Relaxed surfaces of AsBrAl4Li4Se6 (F-43m)

Miller indices refer to the conventional cell with roughly a = 11.4 Å. A slab's termination, or an adsorbate's site, needn't be the most stable one. Unless it was free, the lattice is the bulk crystal's, which may come from another functional.

A (110) slab (12 Al, 3 As, 3 Br, 12 Li and 18 Se atoms), relaxed in r2SCAN+rVV10:
48
Lattice="8.0013 0 0 0 11.3155 0 0 0 25.9943" pbc="T T F"
Se 2.054 2.609 6.935
Se 5.947 2.609 6.935
Li 0 3.897 7.307
Al 4.001 3.634 7.597
Br 0 5.954 8.549
Se 4.001 5.597 8.92
As 0 11.227 8.919
Se 4.001 11.305 8.946
Al 2.003 1.31 9.032
Al 5.999 1.31 9.032
Li 2.022 7.145 9.057
Li 5.979 7.145 9.057
Li 0 4.498 10.769
Se 2.005 2.943 10.878
Se 5.996 2.943 10.878
Al 4.001 4.236 10.993
Se 1.967 8.563 11.048
Se 6.034 8.563 11.048
Al 0 10.011 11.014
Li 4.001 10.064 11.083
Se 0 0.021 12.997
Br 4.001 0.209 12.997
Li 1.978 1.549 12.997
Li 6.023 1.549 12.997
Se 0 5.744 12.997
As 4.001 5.742 12.997
Al 1.928 7.186 12.997
Al 6.073 7.186 12.997
Se 1.967 8.563 14.946
Se 6.034 8.563 14.946
Li 4.001 10.064 14.911
Al 4.001 4.236 15.001
Al 0 10.011 14.98
Se 2.005 2.943 15.116
Se 5.996 2.943 15.116
Li 0 4.498 15.226
Li 2.022 7.145 16.937
Li 5.979 7.145 16.937
Al 2.003 1.31 16.962
Al 5.999 1.31 16.962
Se 4.001 11.305 17.048
Se 4.001 5.597 17.075
As 0 11.227 17.076
Br 0 5.954 17.445
Al 4.001 3.634 18.397
Li 0 3.897 18.687
Se 2.054 2.609 19.059
Se 5.947 2.609 19.059

A (210) slab (20 Al, 5 As, 5 Br, 20 Li and 30 Se atoms), relaxed in r2SCAN+rVV10 with the first 48 atoms held:
80
Lattice="11.3155 0 0 -5.6578 12.6511 0 0 0 29.7894" pbc="T T F"
As 0 0 11.416
Br 5.658 0 11.416
Se 8.487 6.283 11.395
Se 2.829 6.368 11.438
Al 7.115 4.409 11.991
Li -1.383 10.795 12.035
Li 1.383 4.442 12.09
Al 4.201 10.696 12.068
Se 8.487 2.552 12.638
Se 2.829 2.509 12.724
Se 0.048 8.856 12.681
Se 5.61 8.856 12.681
Li 7.041 0.619 13.272
Li -1.383 6.916 13.328
Al 4.201 7.015 13.295
Al 1.457 0.652 13.371
Br 0 5.06 13.946
As 5.658 5.06 13.946
Se 2.829 11.343 13.925
Se -2.829 11.429 13.968
Al 1.457 9.469 14.522
Al 4.201 3.105 14.598
Li -1.383 3.205 14.565
Li 7.041 9.502 14.621
Se 0.048 1.265 15.211
Se 5.61 1.265 15.211
Se 2.829 7.612 15.169
Se -2.829 7.569 15.254
Li 1.383 5.679 15.802
Al -1.457 12.076 15.825
Al 7.115 5.712 15.901
Li 4.274 11.977 15.858
Se 2.829 3.753 16.455
Se 8.487 3.838 16.498
As 0 10.121 16.477
Br 5.658 10.121 16.477
Al 1.457 1.879 17.052
Al -1.457 8.166 17.128
Li 4.274 8.265 17.095
Li 7.041 1.912 17.151
Se 2.829 0.021 17.699
Se -0.048 6.326 17.742
Se 5.706 6.326 17.742
Se 2.829 12.63 17.784
Li -4.274 10.74 18.333
Li 4.274 4.386 18.388
Al -1.457 4.485 18.355
Al 1.457 10.773 18.432
Se 8.783 5.215 7.629
Li -2.544 7.748 8.178
Br 6.38 8.592 8.688
Se 8.617 1.433 8.834
Al 7.726 3.574 8.795
As -0.075 7.736 8.899
Li 5.336 10.84 9.382
Al -1.108 5.714 9.622
Li 4.754 6.591 9.741
Li 1.713 12.146 9.78
Se 5.738 4.041 10.008
Se 0.104 3.711 10.109
Se 2.948 10.031 10.128
Al 1.338 8.2 10.734
Al 9.983 1.958 10.81
Li 4.441 2.055 10.909
Li 7.244 8.303 10.945
As 0.107 2.648 18.993
Al 7.59 6.808 19.082
Se -2.727 8.872 19.061
Se 2.802 8.853 19.058
Br 5.531 2.565 19.248
Al 10.023 0.752 19.545
Li 4.319 0.514 19.58
Se 8.625 5.19 20.339
Se 5.769 11.545 20.299
Se 0.053 11.288 20.351
Al 3.99 10.108 20.614
Li 7.352 3.129 20.669
Se 8.709 1.325 21.562
Al 1.892 11.978 21.603
Se 2.967 10.242 22.697

A (331) slab (16 Al, 4 As, 4 Br, 16 Li and 24 Se atoms), relaxed in r2SCAN+rVV10 with the first 32 atoms held:
64
Lattice="8.0013 0 0 4.0006 17.4384 0 0 0 25.9977" pbc="T T F"
Al 4.001 4.534 10.839
Li 8.001 4.609 10.838
Li 5.957 13.278 10.895
Li 10.046 13.278 10.895
Se 2.034 3.205 11.18
Se 5.967 3.205 11.18
Br 4.001 11.932 11.213
Se 8.001 11.885 11.224
Al 1.94 7.843 12.176
Al 6.061 7.843 12.176
Li 8.001 16.561 12.222
Al 4.001 16.493 12.255
As 4.001 6.425 12.511
Se 8.001 6.471 12.5
Se 5.967 15.152 12.544
Se 10.035 15.152 12.544
Li 4.001 11.034 13.434
Al 8.001 10.958 13.435
Li 2.044 2.264 13.491
Li 5.957 2.264 13.491
Br 4.001 0.918 13.809
Se 8.001 0.871 13.82
Se 6.035 9.629 13.776
Se 9.968 9.629 13.776
Li 8.001 5.547 14.818
Al 5.941 14.268 14.772
Al 10.062 14.268 14.772
Al 4.001 5.479 14.851
Se 2.034 4.138 15.14
Se 5.967 4.138 15.14
As 8.001 12.849 15.107
Se 4.001 12.896 15.096
Se 2.031 1.905 7.335
Se 5.971 1.905 7.335
Li 8.001 3.185 7.529
Al 4.001 2.969 7.735
Br 8.001 5.482 8.174
Se 4.001 5.244 8.49
Li 1.999 6.594 8.564
Li 6.002 6.594 8.564
Al 1.984 1.185 9.736
Al 6.017 1.185 9.736
Se 6.035 8.664 9.872
Se 9.967 8.664 9.872
Li 4.001 10.013 9.899
Al 8.001 9.989 9.881
As 4.001 17.242 9.909
Se 8.001 17.354 9.87
Al 4.001 17.258 16.028
Li 2.015 8.733 16.113
Li 5.986 8.733 16.113
Li 8.001 17.314 16.068
Se 5.951 15.948 16.433
Se 10.052 15.948 16.433
Se 4.001 7.256 16.527
Br 8.001 7.539 16.579
Al 2.023 3.004 17.352
Al 5.978 3.004 17.352
As 8.001 1.705 17.638
Se 4.001 1.763 17.748
Al 4.001 5.595 18.261
Li 8.001 5.933 18.384
Se 2.033 4.781 19.082
Se 5.969 4.781 19.082

A (531) slab (24 Al, 6 As, 6 Br, 24 Li and 36 Se atoms), relaxed in r2SCAN+rVV10 with the first 48 atoms held:
96
Lattice="13.8586 0 0 -2.3098 13.6648 0 0 0 28.5563" pbc="T T F"
Se 8.104 4.864 11.731
Se 1.174 4.923 11.763
Br 0 11.713 11.771
Se 6.968 11.699 11.796
Li 1.18 0.148 12.005
Li 8.11 0.225 12.047
Al 0.07 7.039 11.989
Li 6.929 7.053 11.963
As 11.549 6.637 12.728
Se 4.58 6.65 12.703
Se 10.374 13.427 12.736
Se 3.445 13.486 12.768
Al 3.43 8.743 12.916
Al 4.62 1.917 13.032
Li 11.498 1.944 12.982
Al 10.359 8.849 12.974
Se 1.174 8.378 13.643
Se 2.349 1.548 13.708
Br 9.239 1.562 13.684
Se 8.104 8.437 13.676
Li 8.11 3.662 13.918
Li 0 10.567 13.876
Al 6.999 10.553 13.901
Li 1.18 3.739 13.96
Se 5.755 3.276 14.648
As 4.62 10.151 14.64
Se 11.51 10.164 14.616
Se 12.684 3.335 14.681
Al 10.359 12.257 14.829
Al 11.549 5.431 14.944
Li 4.569 5.457 14.895
Al 3.43 12.363 14.887
Br 2.31 5.075 15.597
Se 9.278 5.062 15.621
Se 8.104 11.891 15.556
Se 1.174 11.951 15.589
Al 2.38 0.402 15.814
Li 9.239 0.416 15.788
Li 1.18 7.176 15.83
Li 8.11 7.253 15.873
Se 6.89 0.013 16.529
As 0 0 16.553
Se 5.755 6.849 16.593
Se 12.684 6.789 16.561
Al 5.74 2.106 16.741
Al 12.669 2.212 16.799
Li 11.498 8.971 16.808
Al 4.62 8.944 16.857
Se 10.423 2.678 7.086
Al 9.272 4.433 7.939
Se 6.938 4.378 7.968
Li 5.827 6.456 8.517
Se 3.394 6.18 8.905
Se 10.512 6.203 8.887
As 9.08 13.137 8.87
Al 10.331 1.651 9.264
Li 9.312 8.282 9.359
Br 6.919 8.284 9.622
Se 0.009 8.03 9.786
Al 2.32 7.996 9.766
Se 8.001 1.269 9.854
Li 5.857 10.378 10.072
Al 6.902 3.354 10.185
Li -1.136 10.17 10.287
Se 3.432 9.852 10.748
As 4.557 2.956 10.83
Se 11.597 3.07 10.805
Se 10.349 9.98 10.879
Al 10.407 5.087 11.023
Al 9.219 12.177 11.03
Al 3.469 5.105 11.134
Li 2.298 12.096 11.105
Se 3.479 1.613 17.581
Se 10.477 1.711 17.599
Al 9.2 3.732 17.669
Li 2.362 3.928 17.676
Se 2.344 8.542 17.663
Li 0.956 10.651 17.68
Li 7.867 10.794 17.733
Br 9.321 8.844 17.817
Li 2.545 13.202 18.02
Al 12.344 5.17 18.258
As 6.942 3.293 18.519
Se 0.017 3.446 18.543
Li 1.119 0.92 18.628
Al 5.835 5.439 18.617
Se 5.554 10.274 18.681
Li 9.083 7.054 19.379
Se 3.614 5.031 19.504
Se 10.403 5.005 19.463
Al 2.669 7.145 19.613
Li 3.134 10.311 19.714
Br 1.306 11.903 19.702
Al 5.491 8.456 20.205
Se 6.914 6.685 20.452
Se 3.49 8.498 21.401

A (531) slab (24 Al, 6 As, 6 Br, 24 Li and 36 Se atoms), relaxed in r2SCAN+rVV10 with the first 48 atoms held:
96
Lattice="13.8586 0 0 -2.3098 13.6648 0 0 0 28.5563" pbc="T T F"
Se 8.104 4.864 11.731
Se 1.174 4.923 11.763
Br 0 11.713 11.771
Se 6.968 11.699 11.796
Li 1.18 0.148 12.005
Li 8.11 0.225 12.047
Al 0.07 7.039 11.989
Li 6.929 7.053 11.963
As 11.549 6.637 12.728
Se 4.58 6.65 12.703
Se 10.374 13.427 12.736
Se 3.445 13.486 12.768
Al 3.43 8.743 12.916
Al 4.62 1.917 13.032
Li 11.498 1.944 12.982
Al 10.359 8.849 12.974
Se 1.174 8.378 13.643
Se 2.349 1.548 13.708
Br 9.239 1.562 13.684
Se 8.104 8.437 13.676
Li 8.11 3.662 13.918
Li 0 10.567 13.876
Al 6.999 10.553 13.901
Li 1.18 3.739 13.96
Se 5.755 3.276 14.648
As 4.62 10.151 14.64
Se 11.51 10.164 14.616
Se 12.684 3.335 14.681
Al 10.359 12.257 14.829
Al 11.549 5.431 14.944
Li 4.569 5.457 14.895
Al 3.43 12.363 14.887
Br 2.31 5.075 15.597
Se 9.278 5.062 15.621
Se 8.104 11.891 15.556
Se 1.174 11.951 15.589
Al 2.38 0.402 15.814
Li 9.239 0.416 15.788
Li 1.18 7.176 15.83
Li 8.11 7.253 15.873
Se 6.89 0.013 16.529
As 0 0 16.553
Se 5.755 6.849 16.593
Se 12.684 6.789 16.561
Al 5.74 2.106 16.741
Al 12.669 2.212 16.799
Li 11.498 8.971 16.808
Al 4.62 8.944 16.857
Se 10.428 2.681 7.085
Al 9.271 4.434 7.938
Se 6.939 4.373 7.967
Li 5.825 6.45 8.515
Se 3.392 6.178 8.904
Se 10.513 6.203 8.885
As 9.2 13.197 8.887
Al 10.347 1.661 9.268
Li 9.313 8.279 9.36
Br 6.919 8.28 9.617
Se 0.004 8.03 9.786
Al 2.315 7.992 9.765
Se 8.018 1.268 9.853
Li 5.843 10.354 10.099
Al 6.908 3.35 10.184
Li -1.139 10.175 10.283
Se 3.422 9.851 10.748
As 4.561 2.955 10.829
Se 11.606 3.08 10.81
Se 10.345 9.98 10.877
Al 10.407 5.091 11.024
Al 9.217 12.177 11.03
Al 3.469 5.104 11.134
Li 2.296 12.101 11.104
Se 3.478 1.615 17.58
Se 10.477 1.71 17.598
Al 9.201 3.732 17.669
Li 2.362 3.929 17.677
Se 2.345 8.546 17.658
Li 0.952 10.649 17.678
Li 7.865 10.79 17.733
Br 9.32 8.841 17.814
Li 2.542 13.201 18.017
Al 12.349 5.175 18.264
As 6.943 3.293 18.518
Se 0.017 3.444 18.542
Li 1.121 0.916 18.632
Al 5.833 5.44 18.617
Se 5.552 10.273 18.681
Li 9.083 7.056 19.385
Se 3.613 5.035 19.502
Se 10.405 5.006 19.462
Al 2.646 7.142 19.616
Li 3.127 10.306 19.708
Br 1.305 11.906 19.699
Al 5.484 8.454 20.207
Se 6.91 6.685 20.453
Se 3.482 8.499 21.399
